Relaxed crystal structures

VRe2O9 (Cmc21), relaxed in r2SCAN+U+rVV10:
{"group": "Cmc2_1", "cell": {"a": 5.675, "b": 14.418, "c": 8.732}, "sites": [["V", "4a", 0, 0.1153, 0], ["Re", "4a", 0, 0.2265, 0.4144], ["Re", "4a", 0, 0.4728, 0.0938], ["O", "4a", 0, 0.0624, 0.8433], ["O", "4a", 0, 0.1312, 0.5287], ["O", "4a", 0, 0.19, 0.2268], ["O", "4a", 0, 0.394, 0.2404], ["O", "4a", 0, 0.4156, 0.9229], ["O", "8b", 0.2491, 0.4563, 0.6062], ["O", "8b", 0.2446, 0.2119, 0.9583]]}

VMoO5 (P4/n), relaxed in r2SCAN+U+rVV10:
{"group": "P4/n", "origin": 2, "cell": {"a": 6.553, "c": 4.127}, "sites": [["V", "2c", 0.25, 0.25, 0.8434], ["Mo", "2b", 0.25, 0.75, 0.5], ["O", "2c", 0.25, 0.25, 0.2326], ["O", "8g", 0.6911, 0.4633, 0.2563]]}

Na2V4O9 (P4/n), relaxed in r2SCAN+U+rVV10:
{"group": "P4/n", "origin": 2, "cell": {"a": 8.358, "c": 5.538}, "sites": [["Na", "2c", 0.25, 0.25, 0.126], ["Na", "2a", 0.25, 0.75, 0], ["V", "8g", 0.5282, 0.3409, 0.5998], ["O", "2b", 0.25, 0.75, 0.5], ["O", "8g", 0.3574, 0.4595, 0.4515], ["O", "8g", 0.5011, 0.3165, 0.8862]]}

CaV2O5 (Cmcm), relaxed in r2SCAN+U+rVV10:
{"group": "Cmcm", "cell": {"a": 3.73, "b": 10.976, "c": 11.144}, "sites": [["Ca", "4c", 0, 0.8976, 0.25], ["V", "8f", 0, 0.202, 0.096], ["O", "8f", 0, 0.0557, 0.1172], ["O", "8f", 0, 0.2393, 0.575], ["O", "4c", 0, 0.286, 0.25]]}

VMoO5 (P4/n), relaxed in r2SCAN+U+rVV10:
{"group": "P4/n", "origin": 2, "cell": {"a": 6.464, "c": 4.206}, "sites": [["Mo", "2c", 0.25, 0.25, 0.8362], ["V", "2b", 0.25, 0.75, 0.5], ["O", "2c", 0.25, 0.25, 0.2386], ["O", "8g", 0.6923, 0.4592, 0.2678]]}

VMoO5 (P4/n), relaxed in HSE06+D3:
{"group": "P4/n", "origin": 2, "cell": {"a": 6.54, "c": 4.262}, "sites": [["V", "2c", 0.25, 0.25, 0.8422], ["Mo", "2b", 0.25, 0.75, 0.5], ["O", "2c", 0.25, 0.25, 0.2126], ["O", "8g", 0.7042, 0.4635, 0.264]]}

VMoO5 (P4/n), relaxed in HSE06+D3:
{"group": "P4/n", "origin": 2, "cell": {"a": 6.44, "c": 4.332}, "sites": [["Mo", "2c", 0.25, 0.25, 0.8329], ["V", "2b", 0.25, 0.75, 0.5], ["O", "2c", 0.25, 0.25, 0.2174], ["O", "8g", 0.7071, 0.4604, 0.2744]]}

CrVO5 (P4/n), relaxed in r2SCAN+U+rVV10:
{"group": "P4/n", "origin": 2, "cell": {"a": 6.144, "c": 4.448}, "sites": [["Cr", "2c", 0.25, 0.25, 0.8316], ["V", "2b", 0.25, 0.75, 0.5], ["O", "2c", 0.25, 0.25, 0.18], ["O", "8g", 0.6865, 0.4668, 0.2768]]}

Li2V4O9 (P4/n), relaxed in r2SCAN+U+rVV10:
{"group": "P4/n", "origin": 2, "cell": {"a": 8.214, "c": 6.795}, "sites": [["Li", "2c", 0.25, 0.25, 0.4276], ["Li", "2a", 0.25, 0.75, 0], ["V", "8g", 0.5505, 0.3526, 0.6123], ["O", "2b", 0.25, 0.75, 0.5], ["O", "8g", 0.3516, 0.4579, 0.5161], ["O", "8g", 0.5754, 0.3537, 0.8464]]}

VMoO5 (P4/n), relaxed in r2SCAN+U+rVV10:
{"group": "P4/n", "origin": 2, "cell": {"a": 6.737, "c": 3.881}, "sites": [["V", "2c", 0.25, 0.25, 0.677], ["Mo", "2b", 0.25, 0.75, 0.5], ["O", "2c", 0.25, 0.25, 0.2585], ["O", "8g", 0.701, 0.4636, 0.2488]]}
